Relaxed point defects in TeSiAg2O6 (R3)

Each is one defect in a periodic cell, named by the atoms that it adds and removes. Nearby atoms may have rearranged, and its site needn't be the most stable one. Unless it was free, the lattice is the bulk crystal's, which may come from another functional.

Sb in place of one Te atom (Ag12O36SbSi6Te5, charge -1), loosely relaxed in r2SCAN+rVV10:
60
Lattice="-2.4835 -7.1693 5.6761 -7.4505 1.4339 5.6761 -7.4505 -1.4339 -5.6761" pbc="T T T"
O -9.131 -1.137 -3.909
Sb -7.451 -1.429 -2.907
O -8.349 -5.512 -1.822
O -8.031 -2.976 -1.8
O -10.857 -1.178 -1.788
O -5.822 -1.153 -1.8
Ag -9.901 -2.876 -0.392
Ag -4.983 -2.818 -0.395
Ag -7.458 -1.455 0.321
Ag -9.936 -5.741 0.397
Ag -12.422 -1.423 0.398
Ag -2.469 -1.417 0.393
O -8.841 -7.291 1.761
O -11.846 -5.815 1.793
O -6.824 -5.808 1.815
O -14.044 -4.069 1.807
O -9.06 -4.04 1.805
O -4.111 -4.039 1.793
O -11.379 -3.032 1.796
O -6.419 -3.015 1.805
O -14.323 -1.59 1.757
O -9.342 -1.535 1.796
O -4.382 -1.527 1.798
O -6.59 0.245 1.786
O -11.529 0.266 1.781
Te -12.426 -4.301 2.805
Te -7.441 -4.294 2.811
Te -2.486 -4.308 2.791
Te -9.93 0.002 2.793
Te -4.974 0.005 2.802
Si -12.413 -7.172 2.885
Si -7.455 -7.169 2.875
Si -14.907 -2.852 2.871
Si -9.931 -2.868 2.878
Si -4.964 -2.861 2.878
O -3.074 -5.809 3.849
O -10.987 -7.334 3.884
O -5.951 -7.338 3.859
O -13.014 -5.791 3.878
O -8.009 -5.782 3.887
O -10.831 -4.044 3.878
O -5.855 -4.037 3.885
O -13.424 -3.055 3.878
O -3.493 -3.06 3.872
O -8.456 -3.042 3.881
O -10.502 -1.497 3.872
O -5.544 -1.498 3.874
O -8.342 0.247 3.858
Ag -9.954 -5.79 5.276
Ag -14.925 -5.743 5.317
Ag -4.947 -5.748 5.327
Ag -7.442 -1.409 5.326
Ag -12.424 -4.291 6.039
Ag -7.454 -4.302 6.05
O -11.381 -5.906 7.45
O -9.365 -4.406 7.449
O -6.453 -5.87 7.491
O -8.917 -1.616 7.453
Si -9.94 -5.741 8.53
O -8.482 -5.919 9.539

Sb in place of one Te atom (Ag12O36SbSi6Te5, charge +1, atomic moments summing to 2 μB), loosely relaxed in r2SCAN+rVV10:
60
Lattice="-2.4835 -7.1693 5.6761 -7.4505 1.4339 5.6761 -7.4505 -1.4339 -5.6761" pbc="T T T"
O -9.133 -1.144 -3.893
Sb -7.441 -1.435 -2.915
O -8.353 -5.524 -1.829
O -8.04 -2.981 -1.824
O -10.858 -1.168 -1.771
O -5.819 -1.159 -1.807
Ag -9.855 -2.9 -0.426
Ag -4.993 -2.772 -0.421
Ag -9.892 -5.748 0.432
Ag -7.461 -1.46 0.386
Ag -12.437 -1.423 0.421
Ag -2.45 -1.387 0.426
O -14.323 -1.601 1.746
O -8.836 -7.288 1.767
O -11.844 -5.823 1.788
O -6.818 -5.803 1.829
O -14.043 -4.078 1.785
O -9.055 -4.041 1.815
O -4.116 -4.027 1.791
O -11.37 -3.04 1.777
O -6.415 -3.012 1.816
O -9.349 -1.54 1.787
O -4.377 -1.524 1.808
O -6.585 0.247 1.779
O -11.531 0.275 1.777
Te -12.423 -4.299 2.793
Te -7.435 -4.288 2.823
Te -2.497 -4.312 2.783
Te -9.929 0 2.787
Te -4.976 0.008 2.809
Si -12.436 -7.158 2.886
Si -7.432 -7.157 2.881
Si -14.904 -2.882 2.86
Si -9.934 -2.863 2.879
Si -4.963 -2.856 2.891
O -3.086 -5.811 3.844
O -10.979 -7.326 3.868
O -5.944 -7.341 3.869
O -13.015 -5.781 3.882
O -8.02 -5.781 3.899
O -10.835 -4.046 3.878
O -5.855 -4.036 3.908
O -3.486 -3.06 3.879
O -13.424 -3.05 3.864
O -8.458 -3.03 3.886
O -10.511 -1.491 3.874
O -5.544 -1.491 3.891
O -8.345 0.243 3.857
Ag -9.995 -5.825 5.237
Ag -14.9 -5.735 5.297
Ag -4.944 -5.726 5.313
Ag -7.455 -1.441 5.301
Ag -12.434 -4.262 6.058
Ag -7.499 -4.319 6.08
O -11.376 -5.918 7.431
O -9.379 -4.412 7.434
O -8.913 -1.621 7.44
O -6.445 -5.879 7.485
Si -9.94 -5.747 8.528
O -8.482 -5.913 9.54

Sb in place of one Te atom (Ag12O36SbSi6Te5, atomic moments summing to 1 μB), loosely relaxed in r2SCAN+rVV10:
60
Lattice="-2.4835 -7.1693 5.6761 -7.4505 1.4339 5.6761 -7.4505 -1.4339 -5.6761" pbc="T T T"
O -9.135 -1.141 -3.9
Sb -7.454 -1.43 -2.914
O -8.352 -5.521 -1.822
O -8.035 -2.98 -1.813
O -10.86 -1.175 -1.772
O -5.821 -1.155 -1.814
Ag -9.876 -2.884 -0.413
Ag -4.992 -2.785 -0.412
Ag -7.462 -1.446 0.348
Ag -9.917 -5.745 0.419
Ag -12.427 -1.434 0.415
Ag -2.458 -1.418 0.406
O -8.84 -7.289 1.761
O -11.842 -5.821 1.799
O -6.822 -5.802 1.815
O -14.041 -4.077 1.802
O -9.057 -4.038 1.805
O -4.112 -4.03 1.789
O -11.375 -3.039 1.784
O -6.416 -3.01 1.807
O -14.324 -1.597 1.753
O -9.347 -1.536 1.785
O -4.379 -1.524 1.805
O -6.587 0.247 1.784
O -11.529 0.275 1.771
Te -12.423 -4.301 2.803
Te -7.437 -4.288 2.813
Te -2.493 -4.315 2.787
Te -9.929 0.003 2.785
Te -4.977 0.007 2.808
Si -12.421 -7.168 2.892
Si -7.441 -7.158 2.872
Si -14.904 -2.871 2.867
Si -9.932 -2.863 2.875
Si -4.964 -2.859 2.885
O -3.081 -5.812 3.85
O -10.985 -7.336 3.885
O -5.949 -7.339 3.859
O -13.012 -5.786 3.888
O -8.015 -5.78 3.887
O -10.831 -4.041 3.878
O -5.856 -4.037 3.894
O -13.423 -3.051 3.875
O -3.49 -3.062 3.877
O -8.458 -3.034 3.879
O -10.511 -1.492 3.866
O -5.544 -1.495 3.886
O -8.346 0.245 3.855
Ag -9.969 -5.796 5.257
Ag -14.921 -5.738 5.308
Ag -4.944 -5.748 5.326
Ag -7.451 -1.426 5.313
Ag -12.423 -4.277 6.049
Ag -7.465 -4.311 6.063
O -11.378 -5.909 7.44
O -9.368 -4.409 7.444
O -6.449 -5.872 7.497
O -8.913 -1.623 7.45
Si -9.94 -5.744 8.53
O -8.484 -5.918 9.545
